Relaxed surfaces of MgCdPN3 (Pna21)

Miller indices refer to the conventional cell with roughly a = 5.8 Å, b = 10.0 Å, c = 4.9 Å. A slab's termination, or an adsorbate's site, needn't be the most stable one. Unless it was free, the lattice is the bulk crystal's, which may come from another functional.

A (010) slab (8 Cd, 8 Mg, 24 N and 8 P atoms), relaxed in r2SCAN:
48
Lattice="4.9528 0 0 0 5.7628 0 0 0 32.5258" pbc="T T F"
Cd 2.456 0.923 7.297
N 4.684 1.119 7.399
Mg 4.942 4.857 7.412
N 1.986 4.54 7.467
N 4.111 3.469 8.717
P 4.903 1.969 8.765
P 2.415 3.791 8.822
N 1.631 2.282 8.929
N 4.438 1.189 10.109
N 2.183 4.597 10.234
Mg 2.407 0.939 10.435
Cd 4.873 4.803 10.484
Cd 4.872 1.933 12.149
Mg 2.403 3.819 12.176
N 2.178 1.719 12.351
N 4.425 4.073 12.522
P 2.415 0.903 13.736
N 1.625 5.168 13.672
P 4.892 4.877 13.838
N 4.101 0.61 13.894
N 1.952 1.702 15.056
N 4.655 4.064 15.225
Mg 4.879 1.963 15.376
Cd 2.395 3.845 15.421
Cd 2.395 0.963 17.105
Mg 4.879 4.844 17.15
N 4.655 1.183 17.3
N 1.952 4.584 17.47
N 4.101 3.492 18.631
P 4.892 1.996 18.688
P 2.415 3.784 18.79
N 1.625 2.287 18.854
N 4.425 1.191 20.004
N 2.178 4.601 20.175
Mg 2.403 0.938 20.35
Cd 4.872 4.815 20.376
Cd 4.873 1.922 22.042
Mg 2.407 3.82 22.091
N 2.183 1.715 22.292
N 4.438 4.07 22.417
N 1.631 5.164 23.597
P 2.415 0.91 23.704
N 4.111 0.588 23.809
P 4.903 4.85 23.76
N 1.986 1.658 25.058
Mg 4.942 1.976 25.114
N 4.684 4 25.127
Cd 2.456 3.804 25.229

A (100) slab (8 Cd, 8 Mg, 24 N and 8 P atoms), relaxed in r2SCAN:
48
Lattice="4.9528 0 0 0 9.9056 0 0 0 24.7014" pbc="T T F"
N 4.134 9.826 7.313
Cd 2.467 6.623 7.622
Mg 2.479 3.346 7.728
N 4.451 3.718 7.669
N 4.671 6.422 7.825
P 2.709 0.043 7.895
N 1.916 8.645 8.299
N 2.149 1.456 8.379
Cd 4.918 1.708 8.363
P 4.874 4.993 8.535
Mg 4.9 8.325 8.475
N 1.624 4.844 8.871
N 4.082 5.024 10.075
P 2.41 4.896 10.381
Mg 2.382 1.603 10.487
Cd 2.374 8.242 10.5
N 4.418 1.264 10.608
N 4.628 8.462 10.633
N 2.147 3.518 11.201
N 1.933 6.209 11.179
Cd 4.847 3.299 11.371
Mg 4.853 6.523 11.39
P 4.859 9.861 11.431
N 1.592 0.098 11.762
N 4.069 9.808 12.94
P 2.383 0.044 13.27
Mg 2.376 3.383 13.311
Cd 2.371 6.607 13.33
N 4.409 3.696 13.522
N 4.623 6.387 13.5
N 2.151 1.443 14.069
N 1.941 8.642 14.094
Cd 4.85 1.664 14.201
Mg 4.858 8.303 14.214
P 4.887 5.01 14.32
N 1.605 4.882 14.627
N 4.1 5.062 15.83
Mg 2.424 1.581 16.226
P 2.398 4.912 16.166
Cd 2.442 8.198 16.339
N 4.626 8.45 16.322
N 4.392 1.261 16.402
P 0.233 9.863 16.806
N 2.195 3.483 16.876
N 1.975 6.188 17.032
Mg 0.002 6.559 16.974
Cd 4.943 3.282 17.079
N 1.658 0.079 17.388

A (110) slab (12 Cd, 12 Mg, 36 N and 12 P atoms), relaxed in r2SCAN:
72
Lattice="4.9528 0 0 0 11.46 0 0 0 28.3888" pbc="T T F"
N 4.104 9.075 7.329
N 4.109 3.141 7.438
Cd 0.049 5.143 7.462
N 2.218 5.107 7.521
N 1.931 10.662 7.512
Mg 4.924 10.875 7.639
P 2.69 3.633 7.856
P 2.66 9.323 7.868
N 1.88 2.719 8.872
N 2.132 8.315 9.006
Cd 2.392 0.601 9.16
Mg 4.873 2.497 9.232
Mg 2.431 6.287 9.207
Cd 4.898 8.133 9.163
N 4.635 0.446 9.473
N 4.441 6.003 9.536
P 4.88 5.316 10.924
Mg 2.381 9.207 10.89
N 4.415 9.584 10.874
P 4.873 11.125 10.885
Cd 2.375 3.444 10.962
N 4.635 3.704 10.978
N 1.614 5.619 11.108
N 1.606 11.171 11.211
N 4.079 0.488 12.143
N 4.086 6.039 12.242
P 2.401 6.304 12.443
P 2.396 0.477 12.492
N 2.157 7.909 12.489
Cd 4.853 8.199 12.544
N 1.928 2.017 12.578
Mg 4.858 2.432 12.619
N 1.946 5.545 13.79
N 2.166 11.119 13.88
Cd 4.857 11.073 14.148
Cd 2.381 3.416 14.241
Mg 4.864 5.416 14.157
Mg 2.388 9.074 14.232
N 4.642 3.37 14.509
N 4.422 8.945 14.599
Mg 2.382 0.598 15.77
N 4.404 1.013 15.811
Cd 2.377 6.29 15.845
P 4.873 2.552 15.897
N 4.633 6.581 15.9
P 4.877 8.186 15.946
N 1.61 8.451 16.147
N 1.602 2.542 16.245
N 4.083 3.319 17.178
N 4.09 8.871 17.281
N 2.159 10.786 17.411
Cd 4.851 11.045 17.426
P 2.396 3.365 17.504
N 1.939 4.906 17.515
Mg 4.858 5.282 17.499
P 2.404 9.174 17.465
N 2.158 2.583 18.916
N 1.964 8.487 18.853
Mg 2.396 0.533 19.157
Cd 4.868 2.428 19.229
Cd 2.422 6.356 19.225
Mg 4.907 8.202 19.182
N 4.608 6.174 19.383
N 4.356 0.31 19.517
P 0.184 5.167 20.521
P 0.213 10.857 20.533
Mg 2.447 3.614 20.75
N 4.408 3.827 20.877
Cd 2.526 9.347 20.927
N 4.695 9.382 20.867
N 1.633 11.348 20.951
N 1.627 5.414 21.06

A (011) slab (12 Cd, 12 Mg, 36 N and 12 P atoms), relaxed in r2SCAN with the first 24 atoms held:
72
Lattice="5.7628 0 0 0 11.0749 0 0 0 27.1033" pbc="T T F"
Cd 4.804 3.717 11.62
Cd 3.84 9.254 11.62
N 4.583 0.208 12.139
N 4.061 5.745 12.139
Cd 1.922 5.206 12.365
Cd 0.959 10.744 12.365
N 2.279 1.579 12.457
N 0.602 7.116 12.457
P 3.776 1.178 13.141
P 4.869 6.716 13.141
N 4.586 2.528 13.55
N 4.058 8.065 13.55
Mg 0.925 2.555 13.814
Mg 1.957 8.092 13.814
N 1.704 4.376 14.474
N 1.177 9.913 14.474
N 3.484 0.282 14.578
Mg 3.806 4.148 14.611
N 5.161 5.82 14.578
Mg 4.838 9.686 14.611
P 0.894 5.512 15.309
P 1.987 11.05 15.309
N 1.18 1.359 15.483
N 1.701 6.896 15.483
Cd 4.733 0.22 7.376
Cd 3.911 5.757 7.376
N 4.619 2.335 7.636
N 4.025 7.873 7.636
Cd 0.968 2.465 7.981
Cd 1.913 8.003 7.981
N 2.458 3.994 8.061
N 0.423 9.532 8.061
P 3.838 3.33 8.691
P 4.806 8.867 8.691
N 4.769 4.641 9.096
N 3.875 10.179 9.096
Mg 1.043 4.877 9.425
Mg 1.839 10.415 9.425
N 1.14 1.165 9.962
N 1.741 6.702 9.962
N 3.52 2.456 10.147
N 5.124 7.993 10.147
Mg 4.811 0.802 10.215
Mg 3.833 6.34 10.215
P 2.003 2.215 10.876
P 0.878 7.753 10.876
N 1.22 3.611 11.044
N 1.661 9.148 11.044
Cd 4.826 1.482 16.132
Cd 3.818 7.019 16.132
N 4.033 3.544 16.541
N 4.612 9.081 16.541
Cd 1.926 2.978 16.74
Cd 0.955 8.515 16.74
N 0.601 4.884 16.882
N 2.28 10.422 16.882
P 4.858 4.473 17.585
P 3.786 10.01 17.585
N 4.564 0.289 18.036
N 4.081 5.827 18.036
Mg 0.841 0.275 18.528
Mg 2.041 5.812 18.528
N 1.744 2.065 18.926
N 5.213 3.417 18.856
N 1.138 7.603 18.926
N 3.431 8.954 18.856
Mg 3.773 1.917 19.003
Mg 4.871 7.454 19.003
P 0.999 3.391 19.404
P 1.882 8.929 19.404
N 1.649 4.601 20.05
N 1.233 10.139 20.05
